Relaxed structures: C2/m NbSb2(001) on F-43m YNiBi(110)

6 cells of NbSb2(001) on 4 of YNiBi(110), with [110] along [1-1-1]; the film is strained by +2.3% and +1.5% in the plane and −1.4% along its normal. The learned potential PET-MAD placed the film on the substrate, for up to three pairs of terminations. DFT then relaxed up to 6 Å on each side of the interface, with the rest of the substrate held and the rest of the film rigid, and the same atoms of each slab alone.

The interface (40 Bi, 24 Nb, 40 Ni, 48 Sb and 40 Y atoms), relaxed in r2SCAN+rVV10:
192
Lattice="9.0898 6.4275 0 -9.0898 6.4275 0 0 0 50.4" pbc="T T F"
Bi -6.817 6.468 7.497
Bi -2.272 6.468 7.497
Bi 2.272 6.467 7.497
Bi 6.817 6.468 7.497
Y -2.275 3.206 7.668
Y 2.27 3.206 7.668
Y -2.275 9.633 7.668
Y 2.27 9.633 7.668
Ni -0.004 1.529 7.822
Ni -4.548 7.956 7.822
Ni -0.004 7.956 7.822
Ni 4.541 7.956 7.822
Bi -4.548 3.231 9.905
Bi -0.003 3.231 9.905
Bi 4.542 3.231 9.905
Ni -6.818 4.821 9.874
Ni -2.273 4.821 9.874
Ni 2.272 4.821 9.874
Ni 6.816 4.821 9.874
Y -4.546 6.426 9.884
Y -0.001 6.426 9.884
Y 4.544 6.426 9.884
Y 9.089 6.426 9.884
Bi -0.003 9.659 9.905
Ni 0 1.607 12.182
Y -2.273 3.214 12.182
Y 2.273 3.214 12.182
Bi -6.817 6.428 12.182
Bi -2.272 6.427 12.182
Bi 2.272 6.427 12.182
Bi 6.817 6.428 12.182
Ni -4.545 8.034 12.182
Ni 0 8.034 12.182
Ni 4.545 8.034 12.182
Y -2.273 9.641 12.182
Y 2.272 9.641 12.182
Y 0 0 14.454
Bi -4.545 3.214 14.454
Bi 0 3.214 14.454
Bi 4.545 3.214 14.454
Ni -6.817 4.821 14.454
Ni -2.272 4.821 14.454
Ni 2.272 4.821 14.454
Ni 6.817 4.821 14.454
Y -4.545 6.428 14.454
Y 0 6.427 14.454
Y 4.545 6.428 14.454
Bi 0 9.641 14.454
Ni 0 1.607 16.727
Y -2.273 3.214 16.727
Y 2.273 3.214 16.727
Bi -6.817 6.428 16.727
Bi -2.272 6.427 16.727
Bi 2.272 6.427 16.727
Bi 6.817 6.428 16.727
Ni -4.545 8.034 16.727
Ni 0 8.034 16.727
Ni 4.545 8.034 16.727
Y -2.273 9.641 16.727
Y 2.272 9.641 16.727
Y 0 0 18.999
Bi -4.545 3.214 18.999
Bi 0 3.214 18.999
Bi 4.545 3.214 18.999
Ni -6.817 4.821 18.999
Ni -2.272 4.821 18.999
Ni 2.272 4.821 18.999
Ni 6.817 4.821 18.999
Y -4.545 6.428 18.999
Y 0 6.427 18.999
Y 4.545 6.428 18.999
Bi 0 9.641 18.999
Ni 0 1.607 21.272
Y -2.273 3.214 21.272
Y 2.273 3.214 21.272
Bi -6.817 6.428 21.272
Bi -2.272 6.427 21.272
Bi 2.272 6.427 21.272
Bi 6.817 6.428 21.272
Ni -4.545 8.034 21.272
Ni 0 8.034 21.272
Ni 4.545 8.034 21.272
Y -2.273 9.641 21.272
Y 2.272 9.641 21.272
Ni 2.272 4.81 23.511
Ni 6.831 4.831 23.548
Y -4.528 6.407 23.542
Y -0.031 6.445 23.539
Y 4.555 6.413 23.51
Bi -4.526 9.625 23.543
Bi 4.528 9.633 23.537
Bi 0.004 9.668 23.536
Y -0.002 0.023 23.564
Bi 0 3.234 23.55
Ni -6.82 4.836 23.556
Ni -2.277 4.815 23.564
Bi 2.244 6.5 25.688
Ni 0.004 1.679 25.785
Y -2.351 3.258 25.832
Y 2.351 3.278 25.84
Bi -6.773 6.451 25.839
Bi 6.785 6.47 25.847
Ni -4.506 7.972 25.765
Ni 4.519 8.005 25.751
Ni -0.04 8.102 25.781
Y -2.234 9.716 25.833
Bi -2.261 6.461 25.885
Y 2.267 9.675 25.855
Bi -0.006 3.384 27.894
Y 4.333 6.126 27.997
Bi -4.389 9.452 27.983
Y 0.068 0.22 28.089
Y 0.188 6.568 28.091
Bi 4.525 9.293 28.124
Y -4.572 6.235 28.235
Bi -0.033 9.772 28.214
Ni 2.295 11.116 28.234
Ni -2.031 5.119 28.413
Ni 6.895 5.06 28.36
Ni 2.377 3.915 28.95
Nb 2.203 9.657 30.337
Nb 0.529 4.294 30.534
Nb -5.403 8.562 30.536
Nb -0.994 11.744 30.541
Sb -7.125 6.099 30.633
Nb -2.351 6.479 30.553
Nb 5.23 7.627 30.59
Sb -1.1 1.778 30.889
Sb 3.43 5.145 30.942
Sb -4.081 4.124 31.03
Sb 0.437 7.222 31.024
Sb -2.618 9.318 30.982
Sb 0.255 10.121 32.55
Sb 1.697 2.638 32.575
Sb 6.268 5.86 32.639
Sb -4.33 6.954 32.648
Sb 3.233 8.045 32.567
Sb -1.323 4.812 32.662
Nb -0.012 0.179 33.117
Nb -3.046 2.333 33.077
Nb 4.512 3.426 33.083
Nb -6.096 4.506 33.083
Nb 1.501 5.523 33.098
Nb -1.508 7.68 33.159
Sb -1.005 2.029 35.102
Sb -4.035 4.172 35.102
Sb 3.54 5.243 35.102
Sb -7.064 6.314 35.102
Sb 0.51 7.385 35.102
Sb -2.519 9.528 35.102
Sb 0.622 4.273 35.596
Sb -2.408 6.415 35.596
Sb 5.167 7.487 35.596
Sb -5.438 8.558 35.596
Sb 2.137 9.629 35.596
Sb -0.893 11.772 35.596
Nb 2.664 3.959 37.56
Nb -0.365 6.101 37.56
Nb 7.209 7.173 37.56
Nb -3.395 8.244 37.56
Nb 4.179 9.315 37.56
Nb 1.149 11.458 37.56
Sb 0.929 1.524 38.133
Sb -2.101 3.667 38.133
Sb 5.474 4.738 38.133
Sb -5.131 5.809 38.133
Sb 2.444 6.881 38.133
Sb -0.586 9.023 38.133
Sb 0.773 4.503 39.747
Sb -2.257 6.646 39.747
Sb 5.318 7.717 39.747
Sb -5.287 8.788 39.747
Sb 2.288 9.86 39.747
Sb -0.742 12.002 39.747
Nb -0.959 2.061 40.285
Nb -3.989 4.203 40.285
Nb 3.586 5.274 40.285
Nb -7.019 6.346 40.285
Nb 0.556 7.417 40.285
Nb -2.474 9.559 40.285
Sb 1.123 1.789 42.271
Sb -1.907 3.931 42.271
Sb 5.668 5.003 42.271
Sb -4.937 6.074 42.271
Sb 2.638 7.145 42.271
Sb -0.392 9.288 42.271
Sb 2.895 4.28 42.923
Sb -0.135 6.423 42.923
Sb 7.44 7.494 42.923
Sb -3.164 8.566 42.923
Sb 4.41 9.637 42.923
Sb 1.38 11.779 42.923

The strained slab of C2/m NbSb2(001) alone (24 Nb and 48 Sb atoms), relaxed in r2SCAN+rVV10:
72
Lattice="9.0898 6.4275 0 -9.0898 6.4275 0 0 0 25.6" pbc="T T F"
Sb -1.033 1.98 6.647
Sb -4.064 4.122 6.646
Sb 3.511 5.194 6.646
Sb -7.093 6.265 6.646
Sb 0.481 7.336 6.646
Sb -2.548 9.479 6.646
Nb 0.755 4.502 6.719
Nb -2.275 6.645 6.719
Nb 5.3 7.716 6.719
Nb -5.305 8.787 6.719
Nb 2.269 9.859 6.719
Nb -0.76 12.001 6.719
Sb 1.728 2.665 8.598
Sb -1.303 4.808 8.598
Sb 6.272 5.879 8.598
Sb -4.332 6.95 8.598
Sb 3.242 8.021 8.598
Sb 0.212 10.164 8.598
Nb 0 0.224 9.025
Nb -3.03 2.367 9.025
Nb 4.545 3.438 9.025
Nb -6.06 4.509 9.025
Nb 1.515 5.581 9.025
Nb -1.515 7.723 9.025
Sb -0.991 2.059 11.069
Sb -4.02 4.202 11.069
Sb 3.554 5.273 11.069
Sb -7.05 6.344 11.069
Sb 0.524 7.415 11.069
Sb -2.506 9.558 11.069
Sb 0.636 4.303 11.563
Sb -2.394 6.446 11.563
Sb 5.181 7.517 11.563
Sb -5.424 8.588 11.563
Sb 2.151 9.659 11.563
Sb -0.879 11.802 11.563
Nb 2.679 3.989 13.527
Nb -0.351 6.132 13.527
Nb 7.223 7.203 13.527
Nb -3.381 8.274 13.527
Nb 4.194 9.345 13.527
Nb 1.164 11.488 13.527
Sb 0.943 1.555 14.1
Sb -2.087 3.697 14.1
Sb 5.488 4.768 14.1
Sb -5.117 5.84 14.1
Sb 2.458 6.911 14.1
Sb -0.572 9.053 14.1
Sb 0.787 4.533 15.714
Sb -2.243 6.676 15.714
Sb 5.332 7.747 15.714
Sb -5.273 8.818 15.714
Sb 2.302 9.89 15.714
Sb -0.728 12.032 15.714
Nb -0.945 2.091 16.252
Nb -3.975 4.233 16.252
Nb 3.6 5.304 16.252
Nb -7.005 6.376 16.252
Nb 0.57 7.447 16.252
Nb -2.46 9.589 16.252
Sb 1.137 1.819 18.238
Sb -1.893 3.961 18.238
Sb 5.682 5.033 18.238
Sb -4.923 6.104 18.238
Sb 2.652 7.175 18.238
Sb -0.378 9.318 18.238
Sb 2.909 4.311 18.89
Sb -0.121 6.453 18.89
Sb 7.454 7.524 18.89
Sb -3.151 8.596 18.89
Sb 4.424 9.667 18.89
Sb 1.394 11.809 18.89

The interface (40 Bi, 24 Nb, 40 Ni, 48 Sb and 40 Y atoms), relaxed in r2SCAN+rVV10:
192
Lattice="9.0898 6.4275 0 -9.0898 6.4275 0 0 0 50.4" pbc="T T F"
Bi -6.817 6.468 6.994
Bi -2.272 6.468 6.994
Bi 2.272 6.467 6.994
Bi 6.817 6.468 6.994
Y -2.275 3.206 7.165
Y 2.27 3.206 7.165
Y -2.275 9.633 7.165
Y 2.27 9.633 7.165
Ni -0.004 1.529 7.319
Ni -4.548 7.956 7.319
Ni -0.004 7.956 7.319
Ni 4.541 7.956 7.319
Bi -4.548 3.231 9.401
Bi -0.003 3.231 9.401
Bi 4.542 3.231 9.401
Ni -6.818 4.821 9.371
Ni -2.273 4.821 9.371
Ni 2.272 4.821 9.371
Ni 6.816 4.821 9.371
Y -4.546 6.426 9.381
Y -0.001 6.426 9.381
Y 4.544 6.426 9.381
Y 9.089 6.426 9.381
Bi -0.003 9.659 9.401
Ni 0 1.607 11.679
Y -2.273 3.214 11.679
Y 2.273 3.214 11.679
Bi -6.817 6.428 11.679
Bi -2.272 6.427 11.679
Bi 2.272 6.427 11.679
Bi 6.817 6.428 11.679
Ni -4.545 8.034 11.679
Ni 0 8.034 11.679
Ni 4.545 8.034 11.679
Y -2.273 9.641 11.679
Y 2.272 9.641 11.679
Y 0 0 13.951
Bi -4.545 3.214 13.951
Bi 0 3.214 13.951
Bi 4.545 3.214 13.951
Ni -6.817 4.821 13.951
Ni -2.272 4.821 13.951
Ni 2.272 4.821 13.951
Ni 6.817 4.821 13.951
Y -4.545 6.428 13.951
Y 0 6.427 13.951
Y 4.545 6.428 13.951
Bi 0 9.641 13.951
Ni 0 1.607 16.224
Y -2.273 3.214 16.224
Y 2.273 3.214 16.224
Bi -6.817 6.428 16.224
Bi -2.272 6.427 16.224
Bi 2.272 6.427 16.224
Bi 6.817 6.428 16.224
Ni -4.545 8.034 16.224
Ni 0 8.034 16.224
Ni 4.545 8.034 16.224
Y -2.273 9.641 16.224
Y 2.272 9.641 16.224
Y 0 0 18.496
Bi -4.545 3.214 18.496
Bi 0 3.214 18.496
Bi 4.545 3.214 18.496
Ni -6.817 4.821 18.496
Ni -2.272 4.821 18.496
Ni 2.272 4.821 18.496
Ni 6.817 4.821 18.496
Y -4.545 6.428 18.496
Y 0 6.427 18.496
Y 4.545 6.428 18.496
Bi 0 9.641 18.496
Ni 0 1.607 20.768
Y -2.273 3.214 20.768
Y 2.273 3.214 20.768
Bi -6.817 6.428 20.768
Bi -2.272 6.427 20.768
Bi 2.272 6.427 20.768
Bi 6.817 6.428 20.768
Ni -4.545 8.034 20.768
Ni 0 8.034 20.768
Ni 4.545 8.034 20.768
Y -2.273 9.641 20.768
Y 2.272 9.641 20.768
Y -0.009 0.009 23.043
Bi -4.534 3.207 23.025
Bi 4.533 3.214 23.009
Ni -6.823 4.83 23.027
Ni -2.276 4.819 23.029
Ni 2.281 4.823 23.048
Ni 6.815 4.828 23.013
Y -4.563 6.42 23.035
Bi 0.02 9.641 23.026
Bi -0.008 3.215 23.06
Y 0.023 6.419 23.057
Y 4.542 6.424 23.054
Y -2.277 9.596 25.231
Y -2.322 3.215 25.338
Y 2.293 3.214 25.319
Bi -6.9 6.447 25.319
Bi -2.301 6.438 25.279
Bi 6.819 6.42 25.309
Ni -4.568 8.038 25.255
Ni 0.048 8.026 25.305
Y 2.344 9.648 25.287
Ni -0.032 1.62 25.37
Bi 2.356 6.42 25.389
Ni 4.569 8.01 25.375
Ni -2.336 4.881 27.447
Bi 0.079 9.737 27.414
Ni -2.196 11.151 27.421
Y -0.005 6.381 27.518
Bi 0.012 3.325 27.574
Ni 2.376 4.835 27.62
Ni -6.938 4.956 27.575
Y -4.66 6.529 27.577
Bi -4.516 9.635 27.578
Bi 4.421 9.707 27.693
Y 4.803 6.535 27.834
Y 8.885 6.553 27.779
Sb -7.036 6.375 29.731
Sb -2.964 5.466 29.782
Sb -2.297 10.951 29.821
Sb -1.57 2.081 29.925
Sb 2.879 5.435 29.963
Sb 0.048 7.963 29.965
Nb 0.703 1.886 31.636
Nb -5.196 6.3 31.695
Nb 5.045 5.292 31.792
Nb 2.214 7.421 31.799
Nb -2.26 4.046 31.914
Nb -0.851 9.602 31.885
Sb 3.493 2.725 32.225
Sb 0.483 4.831 32.247
Sb 8.033 6.039 32.296
Sb 4.985 8.124 32.277
Sb 2.052 10.289 32.252
Sb -2.478 7.13 32.361
Sb -7.246 6.763 33.816
Sb -4.239 4.651 33.905
Sb 0.328 7.869 33.936
Sb -2.815 10.035 33.907
Sb -1.127 2.446 33.954
Sb 3.256 5.745 33.958
Nb 1.611 3.241 34.424
Nb -1.403 5.369 34.439
Nb 6.095 6.474 34.438
Nb -4.507 7.54 34.443
Nb 0.108 10.737 34.425
Nb 3.101 8.637 34.475
Sb 3.636 2.949 36.421
Sb 0.606 5.092 36.421
Sb 8.181 6.163 36.421
Sb -2.424 7.234 36.421
Sb 5.151 8.306 36.421
Sb 2.121 10.448 36.421
Sb 0.718 1.98 36.916
Sb -2.312 4.122 36.916
Sb 5.262 5.193 36.916
Sb -5.342 6.264 36.916
Sb 2.233 7.336 36.916
Sb -0.797 9.478 36.916
Nb -0.272 3.809 38.903
Nb -3.302 5.951 38.903
Nb 4.273 7.023 38.903
Nb -6.332 8.094 38.903
Nb 1.243 9.165 38.903
Nb -1.787 11.308 38.903
Sb 2.548 4.584 39.34
Sb -0.482 6.726 39.34
Sb 7.093 7.797 39.34
Sb -3.512 8.869 39.34
Sb 4.063 9.94 39.34
Sb 1.033 12.082 39.34
Sb 0.811 2.127 41.1
Sb -2.219 4.269 41.1
Sb 5.356 5.341 41.1
Sb -5.249 6.412 41.1
Sb 2.326 7.483 41.1
Sb -0.704 9.626 41.1
Nb 3.68 2.974 41.426
Nb 0.65 5.116 41.426
Nb 8.225 6.187 41.426
Nb -2.38 7.259 41.426
Nb 5.195 8.33 41.426
Nb 2.165 10.473 41.426
Sb 1.932 3.712 43.43
Sb -1.098 5.854 43.43
Sb 6.477 6.926 43.43
Sb -4.128 7.997 43.43
Sb 3.447 9.068 43.43
Sb 0.417 11.211 43.43

The strained slab of C2/m NbSb2(001) alone (24 Nb and 48 Sb atoms), relaxed in r2SCAN+rVV10:
72
Lattice="9.0898 6.4275 0 -9.0898 6.4275 0 0 0 26.88" pbc="T T F"
Sb -3.46 5.508 6.688
Sb -6.699 7.894 6.667
Sb 1.086 8.723 6.687
Sb -2.155 11.107 6.668
Sb -1.483 2.052 6.814
Sb 3.062 5.266 6.813
Nb 0.597 2.037 8.641
Nb -2.214 4.053 8.623
Nb 5.142 5.251 8.641
Nb -5.323 6.353 8.59
Nb 2.331 7.266 8.623
Nb -0.777 9.566 8.59
Sb 3.537 2.838 9.033
Sb 8.082 6.052 9.032
Sb -2.446 7.122 8.958
Sb 2.099 10.335 8.959
Sb 0.511 4.895 9.055
Sb 5.056 8.109 9.055
Sb -4.214 4.613 10.679
Sb -7.282 6.774 10.689
Sb 0.331 7.827 10.678
Sb -2.737 9.988 10.689
Sb -1.196 2.517 10.835
Sb 3.349 5.731 10.835
Nb -4.466 7.475 11.133
Nb 0.079 10.689 11.133
Nb 1.59 3.272 11.219
Nb -1.426 5.402 11.201
Nb 6.135 6.486 11.219
Nb 3.119 8.616 11.201
Sb 3.649 2.947 13.183
Sb 0.619 5.09 13.183
Sb 8.194 6.161 13.183
Sb -2.411 7.232 13.183
Sb 5.164 8.303 13.183
Sb 2.134 10.446 13.183
Sb 0.731 1.977 13.677
Sb -2.299 4.12 13.677
Sb 5.276 5.191 13.677
Sb -5.329 6.262 13.677
Sb 2.246 7.334 13.677
Sb -0.784 9.476 13.677
Nb -0.259 3.807 15.664
Nb -3.289 5.949 15.664
Nb 4.286 7.021 15.664
Nb -6.319 8.092 15.664
Nb 1.256 9.163 15.664
Nb -1.774 11.306 15.664
Sb 2.561 4.581 16.102
Sb -0.469 6.724 16.102
Sb 7.106 7.795 16.102
Sb -3.499 8.866 16.102
Sb 4.076 9.938 16.102
Sb 1.046 12.08 16.102
Sb 0.824 2.125 17.862
Sb -2.206 4.267 17.862
Sb 5.369 5.338 17.862
Sb -5.236 6.41 17.862
Sb 2.339 7.481 17.862
Sb -0.691 9.623 17.862
Nb 3.693 2.971 18.188
Nb 0.663 5.114 18.188
Nb 8.238 6.185 18.188
Nb -2.367 7.256 18.188
Nb 5.208 8.328 18.188
Nb 2.178 10.47 18.188
Sb 1.945 3.71 20.192
Sb -1.085 5.852 20.192
Sb 6.49 6.924 20.192
Sb -4.115 7.995 20.192
Sb 3.46 9.066 20.192
Sb 0.43 11.209 20.192

The interface (40 Bi, 24 Nb, 40 Ni, 48 Sb and 40 Y atoms), relaxed in r2SCAN+rVV10:
192
Lattice="9.0898 6.4275 0 -9.0898 6.4275 0 0 0 50.4" pbc="T T F"
Bi -6.817 6.468 7.671
Bi -2.272 6.468 7.671
Bi 2.272 6.467 7.671
Bi 6.817 6.468 7.671
Y -2.275 3.206 7.842
Y 2.27 3.206 7.842
Y -2.275 9.633 7.842
Y 2.27 9.633 7.842
Ni -0.004 1.529 7.996
Ni -4.548 7.956 7.996
Ni -0.004 7.956 7.996
Ni 4.541 7.956 7.996
Ni -6.818 4.821 10.048
Ni -2.273 4.821 10.048
Ni 2.272 4.821 10.048
Ni 6.816 4.821 10.048
Bi -4.548 3.231 10.079
Bi -0.003 3.231 10.079
Bi 4.542 3.231 10.079
Y -4.546 6.426 10.058
Y -0.001 6.426 10.058
Y 4.544 6.426 10.058
Y 9.089 6.426 10.058
Bi -0.003 9.659 10.079
Ni 0 1.607 12.356
Y -2.273 3.214 12.356
Y 2.273 3.214 12.356
Bi -6.817 6.428 12.356
Bi -2.272 6.427 12.356
Bi 2.272 6.427 12.356
Bi 6.817 6.428 12.356
Ni -4.545 8.034 12.356
Ni 0 8.034 12.356
Ni 4.545 8.034 12.356
Y -2.273 9.641 12.356
Y 2.272 9.641 12.356
Y 0 0 14.628
Bi -4.545 3.214 14.628
Bi 0 3.214 14.628
Bi 4.545 3.214 14.628
Ni -6.817 4.821 14.628
Ni -2.272 4.821 14.628
Ni 2.272 4.821 14.628
Ni 6.817 4.821 14.628
Y -4.545 6.428 14.628
Y 0 6.427 14.628
Y 4.545 6.428 14.628
Bi 0 9.641 14.628
Ni 0 1.607 16.901
Y -2.273 3.214 16.901
Y 2.273 3.214 16.901
Bi -6.817 6.428 16.901
Bi -2.272 6.427 16.901
Bi 2.272 6.427 16.901
Bi 6.817 6.428 16.901
Ni -4.545 8.034 16.901
Ni 0 8.034 16.901
Ni 4.545 8.034 16.901
Y -2.273 9.641 16.901
Y 2.272 9.641 16.901
Y 0 0 19.173
Bi -4.545 3.214 19.173
Bi 0 3.214 19.173
Bi 4.545 3.214 19.173
Ni -6.817 4.821 19.173
Ni -2.272 4.821 19.173
Ni 2.272 4.821 19.173
Ni 6.817 4.821 19.173
Y -4.545 6.428 19.173
Y 0 6.427 19.173
Y 4.545 6.428 19.173
Bi 0 9.641 19.173
Ni 0 1.607 21.446
Y -2.273 3.214 21.446
Y 2.273 3.214 21.446
Bi -6.817 6.428 21.446
Bi -2.272 6.427 21.446
Bi 2.272 6.427 21.446
Bi 6.817 6.428 21.446
Ni -4.545 8.034 21.446
Ni 0 8.034 21.446
Ni 4.545 8.034 21.446
Y -2.273 9.641 21.446
Y 2.272 9.641 21.446
Bi -4.533 3.215 23.718
Bi -0.005 3.213 23.708
Ni -6.814 4.834 23.698
Ni -2.28 4.82 23.719
Ni 2.284 4.818 23.701
Ni 6.822 4.838 23.702
Y -9.079 6.428 23.739
Y -4.55 6.432 23.734
Y -0.007 6.407 23.719
Y 4.555 6.43 23.721
Bi -4.534 9.641 23.717
Bi 0 9.639 23.664
Y 2.269 3.173 25.94
Ni 0.007 8.007 25.907
Y -2.204 9.641 25.938
Y 2.228 9.624 25.907
Ni -0.006 1.587 25.98
Y -2.243 3.236 26.004
Bi -6.796 6.426 26.049
Bi -2.333 6.441 26.039
Bi 2.317 6.413 25.985
Bi 6.808 6.439 26.024
Ni -4.539 8.034 26.049
Ni 4.557 8.028 26.019
Bi 4.642 3.332 28.132
Bi -4.619 3.399 28.058
Ni 2.34 4.779 28.114
Ni -6.847 4.84 28.213
Y -0.011 6.465 28.179
Bi 0.043 9.627 28.154
Bi 0.004 3.315 28.26
Ni -2.334 4.888 28.301
Y 9.031 6.429 28.305
Ni -2.206 11.214 28.267
Y 4.589 6.478 28.385
Y -4.62 6.554 28.577
Sb 2.39 4.705 30.547
Sb -7.34 5.425 30.625
Sb -2.711 8.389 30.649
Sb 7.317 7.483 30.685
Sb 4.934 9.26 30.9
Sb -2.754 5.351 30.959
Sb 0.117 6.543 31.124
Sb -1.381 10.936 31.066
Sb -5.871 7.83 31.167
Sb 1.795 8.803 31.252
Sb -0.053 3.159 31.519
Sb 4.573 6.343 31.487
Nb 2.181 3.084 33.139
Nb -3.812 7.287 33.082
Nb 0.693 10.572 33.108
Nb 6.748 6.203 33.228
Nb -0.896 5.149 33.279
Nb 3.71 8.356 33.292
Sb 5.014 3.756 33.744
Sb -5.584 4.851 33.729
Sb 0.452 0.58 33.763
Sb -2.586 2.683 33.824
Sb 1.97 5.936 33.842
Sb -1.074 8.109 33.788
Sb -5.755 7.82 35.305
Sb -1.215 11.019 35.349
Sb 0.291 3.524 35.398
Sb -2.79 5.69 35.365
Sb 4.833 6.711 35.419
Sb 1.769 8.922 35.367
Nb -1.468 1.064 35.938
Nb -4.498 3.207 35.938
Nb 3.077 4.278 35.938
Nb -7.528 5.349 35.938
Nb 0.047 6.42 35.938
Nb -2.983 8.563 35.938
Sb 0.57 0.748 37.903
Sb -2.46 2.89 37.903
Sb 5.114 3.961 37.903
Sb -5.49 5.033 37.903
Sb 2.084 6.104 37.903
Sb -0.945 8.246 37.903
Sb 2.196 2.991 38.397
Sb -0.834 5.134 38.397
Sb 6.741 6.205 38.397
Sb -3.864 7.277 38.397
Sb 3.711 8.348 38.397
Sb 0.681 10.49 38.397
Nb 1.208 4.82 40.41
Nb -1.823 6.962 40.41
Nb 5.752 8.034 40.41
Nb -4.852 9.105 40.41
Nb 2.723 10.176 40.41
Nb -0.308 12.319 40.41
Sb -0.496 2.409 40.849
Sb -3.526 4.551 40.849
Sb 4.049 5.622 40.849
Sb -6.555 6.693 40.849
Sb 1.019 7.765 40.849
Sb -2.011 9.907 40.849
Sb 2.288 3.139 42.721
Sb -0.742 5.281 42.721
Sb 6.833 6.352 42.721
Sb -3.772 7.424 42.721
Sb 3.803 8.495 42.721
Sb 0.773 10.637 42.721
Nb 0.527 0.641 42.756
Nb -2.503 2.784 42.756
Nb 5.072 3.855 42.756
Nb -5.533 4.926 42.756
Nb 2.042 5.998 42.756
Nb -0.988 8.14 42.756

The strained slab of C2/m NbSb2(001) alone (24 Nb and 48 Sb atoms), relaxed in r2SCAN+rVV10:
72
Lattice="9.0898 6.4275 0 -9.0898 6.4275 0 0 0 25.6" pbc="T T F"
Sb 2.849 3.929 6.725
Sb -0.182 6.071 6.725
Sb 7.394 7.142 6.726
Sb -3.21 8.213 6.726
Sb 4.365 9.284 6.726
Sb 1.333 11.428 6.725
Sb 1.625 8.625 7.45
Sb 0.109 3.268 7.451
Sb -2.921 5.41 7.453
Sb 4.654 6.481 7.452
Sb -5.951 7.553 7.451
Sb -1.407 10.766 7.452
Nb 2.221 3.039 9.373
Nb -0.809 5.182 9.373
Nb 6.766 6.253 9.373
Nb -3.839 7.324 9.373
Nb 3.736 8.396 9.373
Nb 0.706 10.538 9.373
Sb 0.487 0.583 9.892
Sb -2.543 2.725 9.892
Sb 5.032 3.797 9.892
Sb -5.573 4.868 9.892
Sb 2.002 5.939 9.892
Sb -1.028 8.082 9.892
Sb 0.313 3.549 11.538
Sb -2.717 5.692 11.538
Sb 4.857 6.763 11.538
Sb -5.747 7.834 11.538
Sb 1.828 8.905 11.538
Sb -1.202 11.048 11.538
Nb -1.426 1.089 12.074
Nb -4.456 3.231 12.074
Nb 3.119 4.303 12.074
Nb -7.486 5.374 12.074
Nb 0.089 6.445 12.074
Nb -2.941 8.588 12.074
Sb 0.612 0.772 14.039
Sb -2.418 2.915 14.039
Sb 5.157 3.986 14.039
Sb -5.448 5.057 14.039
Sb 2.127 6.129 14.039
Sb -0.903 8.271 14.039
Sb 2.239 3.016 14.533
Sb -0.791 5.159 14.533
Sb 6.783 6.23 14.533
Sb -3.821 7.301 14.533
Sb 3.753 8.373 14.533
Sb 0.724 10.515 14.533
Nb 1.25 4.845 16.546
Nb -1.78 6.987 16.546
Nb 5.795 8.058 16.546
Nb -4.81 9.13 16.546
Nb 2.765 10.201 16.546
Nb -0.265 12.343 16.546
Sb -0.453 2.433 16.985
Sb -3.483 4.576 16.985
Sb 4.092 5.647 16.985
Sb -6.513 6.718 16.985
Sb 1.062 7.789 16.985
Sb -1.968 9.932 16.985
Nb 0.569 0.666 18.893
Nb -2.461 2.809 18.893
Sb 2.331 3.163 18.857
Nb 5.114 3.88 18.893
Nb -5.491 4.951 18.893
Sb -0.699 5.306 18.857
Nb 2.084 6.022 18.893
Sb 6.876 6.377 18.857
Sb -3.729 7.448 18.857
Nb -0.946 8.165 18.893
Sb 3.846 8.52 18.857
Sb 0.816 10.662 18.857
